Relaxed structures: amorphous Si at 2.332 g/cm³

A learned potential made each cell by melting and quenching, and DFT then relaxed it at 0 K.

A cell of the glass, at a fixed density (Si100), relaxed in r2SCAN+rVV10:
100
Lattice="12.5989 0 0 0 12.5989 0 0 0 12.5989" pbc="T T T"
Si 9.542 5.627 0.166
Si 5.983 6.113 0.246
Si 0.468 4.453 0.298
Si 0.25 7.953 0.438
Si 11.596 1.098 0.504
Si 9.462 1.997 0.833
Si 7.51 0.64 0.857
Si 2.282 6.989 1.141
Si 7.528 9.089 1.177
Si 5.683 4.006 1.344
Si 3.345 3.895 1.429
Si 3.533 8.904 1.464
Si 2.81 1.584 1.745
Si 5.569 7.893 1.722
Si 10.829 10.607 2.16
Si 0.503 1.023 2.342
Si 11.858 8.499 2.405
Si 9.545 5.242 2.517
Si 0.363 4.677 2.61
Si 9.748 2.967 2.933
Si 6.818 0.48 3.048
Si 8.807 9.707 3.01
Si 2.465 5.537 3.051
Si 11.468 6.344 3.238
Si 4.602 1.264 3.356
Si 12.066 2.747 3.539
Si 5.73 3.343 3.581
Si 2.596 9.285 3.618
Si 12.297 11.775 3.601
Si 5.766 6.807 3.759
Si 7.956 6.027 3.999
Si 7.827 2.319 4.134
Si 0.401 9.581 4.118
Si 7.494 11.209 4.191
Si 4.333 4.993 4.467
Si 8.857 8.095 4.767
Si 2.121 7.319 4.87
Si 3.474 10.665 5.246
Si 3.723 0.364 5.338
Si 12.356 6.693 5.399
Si 6.595 8.228 5.364
Si 5.755 10.279 5.427
Si 11.411 12.133 5.714
Si 0.094 2.794 5.775
Si 9.086 11.808 5.812
Si 7.48 5.023 6.121
Si 8.58 1.485 6.172
Si 2.217 1.875 6.329
Si 3.702 3.755 6.451
Si 10.455 7.646 6.473
Si 10.901 1.611 6.683
Si 0.225 4.858 6.83
Si 3.513 6.954 6.853
Si 5.965 6.795 6.98
Si 5.118 0.08 7.303
Si 5.891 3.695 7.348
Si 2.388 10.518 7.364
Si 0.012 10.935 7.367
Si 9.251 5.825 7.52
Si 6.302 10.668 7.615
Si 6.77 1.604 7.652
Si 2.409 5.125 7.762
Si 8.576 10.944 7.897
Si 11.47 9.019 8.113
Si 2.729 8.463 8.411
Si 11.133 4.81 8.502
Si 1.823 1.223 8.596
Si 7.385 6.433 8.814
Si 3.382 12.166 8.776
Si 10.833 1.161 8.948
Si 0.057 12.385 9.227
Si 0.627 8.054 9.302
Si 9.641 9.494 9.446
Si 6.024 4.66 9.521
Si 9.022 12.542 9.535
Si 6.053 9.552 9.633
Si 7.02 0.941 9.844
Si 1.889 4.75 10.022
Si 12.45 5.995 9.978
Si 10.868 3.136 10.129
Si 7.885 8.18 10.164
Si 4.211 8.264 10.236
Si 2.091 2.451 10.551
Si 5.971 11.576 10.827
Si 7.014 3.026 10.856
Si 4.651 6.021 10.898
Si 3.658 11.791 11.114
Si 9.511 11.037 11.228
Si 0.919 9.302 11.269
Si 0.721 11.603 11.381
Si 0.012 2.576 11.607
Si 9.134 3.554 11.686
Si 3.163 9.604 11.85
Si 3.595 1.318 12.121
Si 2.706 5.276 12.212
Si 11.713 6.164 12.156
Si 7.986 7.292 12.325
Si 7.527 11.093 12.478
Si 5.828 2.124 12.594
Si 11.295 11.483 12.591

A cell of the glass, at a fixed density (Si100), relaxed in r2SCAN+rVV10:
100
Lattice="12.5989 0 0 0 12.5989 0 0 0 12.5989" pbc="T T T"
Si 12.594 6.36 0.388
Si 3.041 7.651 0.589
Si 8.722 8.052 0.597
Si 1.615 3.032 0.801
Si 8.837 3.71 0.802
Si 1.584 9.432 0.84
Si 6.822 2.375 1.027
Si 10.56 9.499 0.988
Si 10.441 11.89 0.96
Si 12.467 1.022 1.054
Si 3.184 0.086 1.398
Si 6.842 9.233 1.383
Si 6.778 0.023 1.499
Si 10.873 2.757 1.522
Si 6.016 5.952 1.479
Si 8.383 5.932 1.726
Si 11.327 5.012 1.763
Si 4.944 7.973 1.834
Si 1.616 6.46 2.042
Si 2.525 4.413 2.537
Si 8.897 12.506 2.616
Si 4.947 12.024 2.876
Si 1.245 0.167 2.957
Si 11.737 9.242 2.983
Si 1.178 10.356 2.99
Si 6.097 3 3.146
Si 4.804 4.866 3.138
Si 9.707 2.008 3.387
Si 0.295 7.378 3.734
Si 7.329 9.478 3.727
Si 11.216 5.678 3.977
Si 8.831 5.804 4.009
Si 4.095 8.177 4.035
Si 4.784 1.36 4.107
Si 8.105 3.541 4.266
Si 5.227 10.179 4.411
Si 8.925 11.009 4.407
Si 2.514 1.591 4.511
Si 1.787 3.784 4.65
Si 1.939 8.832 4.646
Si 10.771 9.684 5.003
Si 7.82 7.618 5.11
Si 11.127 1.779 5.208
Si 12.125 3.926 5.196
Si 4.653 6.172 5.191
Si 0.092 0.073 5.355
Si 5.578 1.548 6.24
Si 7.711 2.533 6.313
Si 3.051 4.896 6.332
Si 9.652 8.203 6.381
Si 12.155 10.723 6.542
Si 1.935 0.783 6.621
Si 8.563 11.726 6.573
Si 6.299 6.924 6.741
Si 5.044 10.548 6.709
Si 9.555 1.201 6.798
Si 1.612 9.68 6.814
Si 6.432 12.262 7.224
Si 12.008 4.976 7.256
Si 4.524 3.336 7.426
Si 3.023 11.451 7.424
Si 10.077 6.3 7.686
Si 9.218 9.903 7.916
Si 1.562 5.907 7.962
Si 6.757 3.652 8.075
Si 7.753 5.701 8.163
Si 5.641 8.724 8.171
Si 1.392 2.221 8.428
Si 1.771 8.188 8.612
Si 11.909 3.248 8.786
Si 11.342 10.407 8.754
Si 10.4 1.515 8.891
Si 6.12 0.068 9.435
Si 3.266 3.156 9.385
Si 7.641 9.262 9.468
Si 3.855 12.09 9.546
Si 10.795 6.888 9.848
Si 3.88 8.504 9.782
Si 12.388 8.606 9.897
Si 6.638 2.239 9.958
Si 2.266 5.117 10.085
Si 11.333 12.302 10.077
Si 2.474 1.147 10.41
Si 7.61 5.729 10.509
Si 8.842 1.908 10.565
Si 11.373 4.655 10.58
Si 7.532 11.252 10.675
Si 8.763 7.685 10.876
Si 9.201 4.101 11.184
Si 3.734 6.605 11.154
Si 4.098 10.479 11.199
Si 0.586 0.175 11.493
Si 9.453 12.395 11.491
Si 5.45 3.028 11.846
Si 0.753 4.568 11.777
Si 5.636 5.378 11.814
Si 12.324 8.616 12.29
Si 2.247 11.288 12.352
Si 3.456 1.925 12.473
Si 6.196 10.956 12.506

A cell of the glass, at a fixed density (Si100), relaxed in r2SCAN+rVV10:
100
Lattice="12.5989 0 0 0 12.5989 0 0 0 12.5989" pbc="T T T"
Si 10.077 7.604 0.091
Si 10.979 12.355 0.094
Si 0.13 2.827 0.151
Si 6.221 5.144 0.182
Si 0.421 5.145 0.476
Si 1.804 1.282 0.652
Si 4.047 4.548 0.922
Si 11.928 8.725 1.037
Si 6.165 8.648 1.274
Si 10.85 1.732 1.489
Si 7.355 10.702 1.512
Si 11.174 10.777 1.818
Si 5.454 12.075 1.804
Si 3.898 8.785 1.94
Si 8.945 3.076 1.951
Si 6.897 6.585 2.001
Si 9.162 6.822 2.078
Si 12.488 5.244 2.698
Si 2.667 1.778 2.77
Si 10.181 4.86 2.92
Si 5.083 1.4 3.03
Si 9.172 10.565 2.994
Si 3.848 10.834 3.009
Si 12.138 7.619 3.114
Si 3.646 4.99 3.231
Si 7.042 2.687 3.332
Si 12.469 11.759 3.481
Si 1.678 3.806 3.596
Si 9.857 8.386 3.623
Si 2.098 12.303 3.608
Si 3.304 7.361 3.704
Si 11.144 1.043 3.867
Si 5.641 4.255 4.345
Si 6.651 6.31 4.357
Si 9.213 12.345 4.524
Si 1.224 8.247 4.565
Si 5.361 0.435 5.144
Si 7.545 1.226 5.056
Si 10.12 4.669 5.27
Si 0.308 10.366 5.259
Si 4.361 10.929 5.384
Si 4.836 7.292 5.478
Si 11.436 2.69 5.613
Si 1.097 3.329 5.78
Si 9.299 7.927 5.783
Si 2.192 11.854 6.04
Si 8.122 5.748 6.092
Si 11.002 6.488 6.522
Si 10.932 9.696 6.454
Si 5.362 3.748 6.608
Si 0.699 7.255 6.612
Si 9.016 11.204 6.601
Si 5.328 9.215 6.75
Si 2.127 1.54 6.89
Si 4.437 1.598 6.88
Si 4.064 5.614 7.014
Si 7.749 9.268 6.99
Si 1.704 5.191 7.074
Si 8.343 1.821 7.211
Si 10.647 1.617 7.55
Si 7.192 3.684 8.082
Si 1.271 11.214 8.144
Si 1.604 8.85 8.23
Si 7.687 12.434 8.227
Si 11.604 12.134 8.5
Si 5.403 0.317 8.63
Si 9.94 6.651 8.606
Si 3.97 8.721 8.67
Si 11.041 9.874 8.743
Si 9.02 8.792 8.987
Si 4.511 6.495 9.126
Si 1.962 1.792 9.25
Si 0.887 5.054 9.275
Si 8.207 5.317 9.461
Si 5.907 2.408 9.636
Si 10.727 2.614 9.712
Si 11.897 6.616 9.901
Si 0.13 8.792 10.035
Si 2.058 12.238 10.109
Si 3.711 3.08 10.187
Si 0.277 3.015 10.289
Si 2.932 5.312 10.279
Si 10.639 0.44 10.457
Si 4.341 11.899 10.543
Si 8.367 12.585 10.452
Si 6.348 6.279 10.632
Si 4.494 9.55 10.79
Si 9.508 4.169 11.011
Si 8.68 8.956 11.301
Si 7.046 1.613 11.504
Si 6.423 8.449 11.56
Si 11.094 5.72 11.836
Si 0.918 9.551 12.15
Si 0.861 11.948 12.147
Si 8.727 11.101 12.194
Si 5.136 0.578 12.366
Si 3.658 2.419 12.434
Si 2.559 6.041 12.428
Si 2.96 8.469 12.404
Si 7.905 3.487 12.554

A cell of the glass, at a fixed density (Si100), relaxed in r2SCAN+rVV10:
100
Lattice="12.5989 0 0 0 12.5989 0 0 0 12.5989" pbc="T T T"
Si 11.666 5.069 0.038
Si 11.958 2.751 0.121
Si 2.978 0.397 0.325
Si 5.173 1.24 0.395
Si 9.792 1.845 0.435
Si 8.32 5.593 0.479
Si 10.009 12.115 0.459
Si 4.975 3.516 0.738
Si 7.742 11.234 0.675
Si 2.131 6.319 1.43
Si 4.129 7.468 1.569
Si 11.552 8.906 1.574
Si 7.746 9.101 1.711
Si 6.996 4.148 1.797
Si 3.309 9.649 1.838
Si 2.905 4.14 1.859
Si 10.195 5.724 1.919
Si 0.944 2.746 1.978
Si 6.256 12.576 2.117
Si 11.209 11.154 2.222
Si 8.701 2.616 2.388
Si 9.67 7.95 2.433
Si 2.052 0.811 2.517
Si 0.405 7.337 2.673
Si 4.836 10.915 3.121
Si 0.41 12.048 3.376
Si 7.978 0.727 3.546
Si 10.16 4.08 3.631
Si 5.325 7.251 3.625
Si 6.413 9.297 3.649
Si 1.96 8.792 3.662
Si 6.274 5.135 3.832
Si 4.194 4.056 3.881
Si 5.094 1.904 3.987
Si 12.281 3.129 3.961
Si 9.903 12.055 4.018
Si 10.264 8.313 4.637
Si 11.691 0.926 4.672
Si 3.134 1.033 4.683
Si 3.408 7.465 4.942
Si 12.417 7.648 4.852
Si 1.353 10.607 4.989
Si 3.573 11.44 5.066
Si 6.974 1.735 5.382
Si 2.971 5.217 5.487
Si 9.543 10.312 5.533
Si 1.065 3.868 5.826
Si 7.184 4.04 5.786
Si 7.395 9.504 5.793
Si 9.473 4.561 5.891
Si 9.43 6.872 6.286
Si 7.124 7.251 6.459
Si 1.993 1.814 6.622
Si 12.542 0.709 6.835
Si 3.74 8.555 6.985
Si 0.124 7.172 7.125
Si 4.421 10.775 7.135
Si 0.2 11.014 7.064
Si 7.211 0.63 7.449
Si 10.698 10.145 7.523
Si 6.71 10.931 7.467
Si 3.96 5.207 7.619
Si 5.827 3.821 7.747
Si 0.093 4.912 7.678
Si 10.558 3.912 7.914
Si 10.7 7.841 8.033
Si 1.769 8.29 8.265
Si 4.897 7.233 8.428
Si 11.291 1.796 8.482
Si 3.226 1.305 8.749
Si 5.562 1.701 8.751
Si 7.161 6.998 8.785
Si 9.203 0.823 8.87
Si 2.074 4.892 8.993
Si 1.3 10.423 9.019
Si 3.321 11.532 9.024
Si 9.889 11.3 9.372
Si 6.856 4.833 9.528
Si 7.745 10.379 9.567
Si 9.006 3.978 9.772
Si 2.077 6.914 10.159
Si 10.306 7.605 10.381
Si 3.071 3.573 10.537
Si 4.098 8.059 10.467
Si 8.087 8.292 10.478
Si 12.327 1.514 10.668
Si 8.609 1.936 10.905
Si 4.299 10.418 10.876
Si 6.346 1.139 10.955
Si 2.083 1.568 11.006
Si 11.363 11.928 11.138
Si 0.521 10.387 11.234
Si 6.51 11.374 11.224
Si 5.133 4.626 11.281
Si 9.852 5.467 11.27
Si 11.981 8.465 11.903
Si 0.796 6.599 12.101
Si 5.085 6.871 12.139
Si 2.582 10.742 12.471
Si 7.239 7.601 12.566

A cell of the glass, at a fixed density (Si100), relaxed in r2SCAN+rVV10:
100
Lattice="12.5989 0 0 0 12.5989 0 0 0 12.5989" pbc="T T T"
Si 5.258 2.42 0.049
Si 11.454 10.098 0.041
Si 11.641 2.682 0.089
Si 12.388 4.919 0.233
Si 7.633 9.975 0.187
Si 2.069 4.382 0.454
Si 9.565 8.709 0.46
Si 7.38 3.457 0.612
Si 7.276 12.174 0.773
Si 1.997 8.046 0.873
Si 1.8 0.13 1.032
Si 5.829 9.007 1.19
Si 10.959 0.801 1.38
Si 1.226 2.413 1.408
Si 6.322 6.795 1.683
Si 12.478 11.396 1.8
Si 2.268 6.004 2.044
Si 4.812 2.05 2.329
Si 12.479 5.807 2.427
Si 6.837 0.881 2.706
Si 1.021 9.327 2.653
Si 8.035 2.917 2.778
Si 9.509 8.378 2.764
Si 3.247 0.347 2.856
Si 4.484 6.085 2.942
Si 10.265 2.334 3.008
Si 8.238 6.415 3.06
Si 11.771 7.88 3.277
Si 5.95 9.754 3.387
Si 1.097 2.741 3.759
Si 4.986 3.931 3.803
Si 11.719 4.019 3.763
Si 4.276 11.257 4.047
Si 8.258 10.041 4.072
Si 4.49 8.061 4.24
Si 12.112 11.817 4.176
Si 1.433 0.531 4.373
Si 2.657 9.586 4.388
Si 10.585 0.874 4.79
Si 7.048 3.265 4.887
Si 3.023 3.528 4.933
Si 6.848 0.843 5.052
Si 7.645 6.73 5.316
Si 8.721 12.107 5.357
Si 11.605 7.125 5.493
Si 10.757 4.947 5.712
Si 4.879 12.524 5.935
Si 5.582 7.464 6.144
Si 8.373 8.835 6.062
Si 8.413 4.73 6.23
Si 2.545 5.301 6.342
Si 12.096 10.672 6.309
Si 3.668 1.865 6.499
Si 1.092 7.193 6.487
Si 1.607 9.511 6.471
Si 11.957 1.725 6.572
Si 1.561 0.846 6.674
Si 10.613 8.867 6.653
Si 6.443 9.256 7.369
Si 11.87 3.883 7.462
Si 4.354 6.114 7.496
Si 8.982 12.106 7.72
Si 11.29 12.5 7.779
Si 5.099 11.142 7.872
Si 1.426 4.461 8.197
Si 5.153 2.227 8.364
Si 3.019 10.036 8.427
Si 7.938 4.84 8.553
Si 1.846 12.187 8.643
Si 7.456 1.155 8.692
Si 5.62 4.56 8.745
Si 1.098 6.695 8.774
Si 3.214 7.634 8.927
Si 10.288 8.428 8.892
Si 9.363 10.511 9.447
Si 8.483 6.991 9.488
Si 6.58 8.348 9.511
Si 10.956 3.695 9.552
Si 3.355 1.093 9.652
Si 8.741 2.931 9.705
Si 12.397 0.079 9.826
Si 6.185 12.121 9.836
Si 2.139 3.044 9.947
Si 12.083 7.562 10.149
Si 7.358 10.242 10.531
Si 12.566 2.313 10.571
Si 4.673 7.543 10.676
Si 5.316 5.371 10.915
Si 2.588 10.207 10.986
Si 10.684 11.596 11.045
Si 11.072 5.638 11.06
Si 3.701 3.858 11.564
Si 0.642 8.908 11.705
Si 3.129 12.388 11.705
Si 9.076 6.69 11.75
Si 5.44 0.182 11.968
Si 9.175 2.618 11.998
Si 9.278 0.36 12.405
Si 3.941 8.868 12.439
Si 7.089 5.603 12.453

A cell of the glass, at a fixed density (Si100), relaxed in r2SCAN+rVV10:
100
Lattice="12.5989 0 0 0 12.5989 0 0 0 12.5989" pbc="T T T"
Si 6.517 3.919 0.318
Si 4.908 0.388 0.726
Si 3.096 3.726 0.763
Si 7.093 12.366 1.182
Si 10.518 1.369 1.344
Si 0.706 6.448 1.268
Si 11.964 8.362 1.307
Si 3.954 8.388 1.447
Si 7.533 10.119 1.478
Si 1.157 2.799 1.577
Si 10.174 4.681 1.604
Si 2.563 10.383 1.645
Si 11.287 11.741 1.758
Si 9.003 6.689 2.037
Si 12.382 4.593 2.269
Si 6.117 4.48 2.539
Si 2.658 6.74 2.478
Si 3.555 12.364 2.52
Si 5.973 8.624 2.633
Si 0.446 10.065 2.601
Si 3.805 4.674 2.779
Si 9.483 10.43 2.835
Si 9.445 2.861 2.852
Si 10.387 8.286 3.009
Si 7.029 6.533 3.238
Si 1.893 1.32 3.28
Si 7.093 0.366 3.45
Si 7.204 2.699 3.638
Si 0.143 12.47 3.659
Si 5.092 11.862 4.221
Si 12.313 4.299 4.515
Si 1.473 7.298 4.45
Si 5.092 9.544 4.636
Si 8.896 11.936 4.697
Si 10.616 2.76 4.868
Si 11.724 7.884 4.921
Si 0.985 10.64 4.868
Si 10.944 0.489 5.046
Si 3.502 4.053 5.05
Si 2.772 9.15 5.081
Si 2.601 1.904 5.53
Si 1.581 5.238 5.604
Si 7.003 6.483 5.613
Si 11.069 5.835 5.721
Si 7.038 2.926 5.946
Si 4.262 0.293 6.112
Si 5.501 4.686 6.177
Si 6.112 8.524 6.536
Si 9.196 3.357 6.66
Si 8.991 5.682 6.692
Si 6.318 1.002 6.968
Si 11.352 8.915 7.086
Si 0.104 10.829 7.071
Si 8.115 12.005 7.055
Si 11.798 0.331 7.207
Si 2.424 8.43 7.26
Si 1.049 1.848 7.424
Si 0.084 5.418 7.397
Si 7.429 9.907 7.936
Si 4.46 7.674 8.015
Si 0.391 7.556 8.09
Si 3.775 11.79 8.095
Si 4.849 5.42 8.276
Si 1.984 10.378 8.388
Si 9.864 0.457 8.549
Si 9.393 8.838 8.516
Si 9.83 2.777 8.806
Si 0.793 3.756 8.843
Si 8.824 6.557 8.892
Si 2.398 0.811 9.006
Si 6.022 1.504 9.21
Si 3.095 4.438 9.474
Si 6.822 5.363 9.575
Si 7.671 3.104 9.674
Si 5.259 11.963 9.911
Si 4.07 2.446 10.07
Si 6.355 9.939 10.122
Si 4.417 8.591 10.177
Si 0.592 7.679 10.392
Si 2.205 9.358 10.459
Si 9.822 9.821 10.667
Si 10.217 12.111 10.755
Si 12.26 3.653 10.998
Si 9.902 6.413 11.006
Si 2.18 1.352 11.188
Si 2.981 5.345 11.646
Si 11.308 8.301 11.581
Si 3.637 12.19 11.581
Si 0.754 5.716 11.654
Si 6.361 5.931 11.817
Si 8.325 2.909 11.859
Si 10.196 4.297 11.881
Si 7.868 9.375 11.864
Si 4.394 7.166 12.01
Si 1.782 10.874 12.106
Si 12.256 12.075 12.108
Si 8.867 0.684 12.435
Si 4.751 2.495 12.384
Si 8.217 7.146 12.414
Si 12.529 1.798 12.501
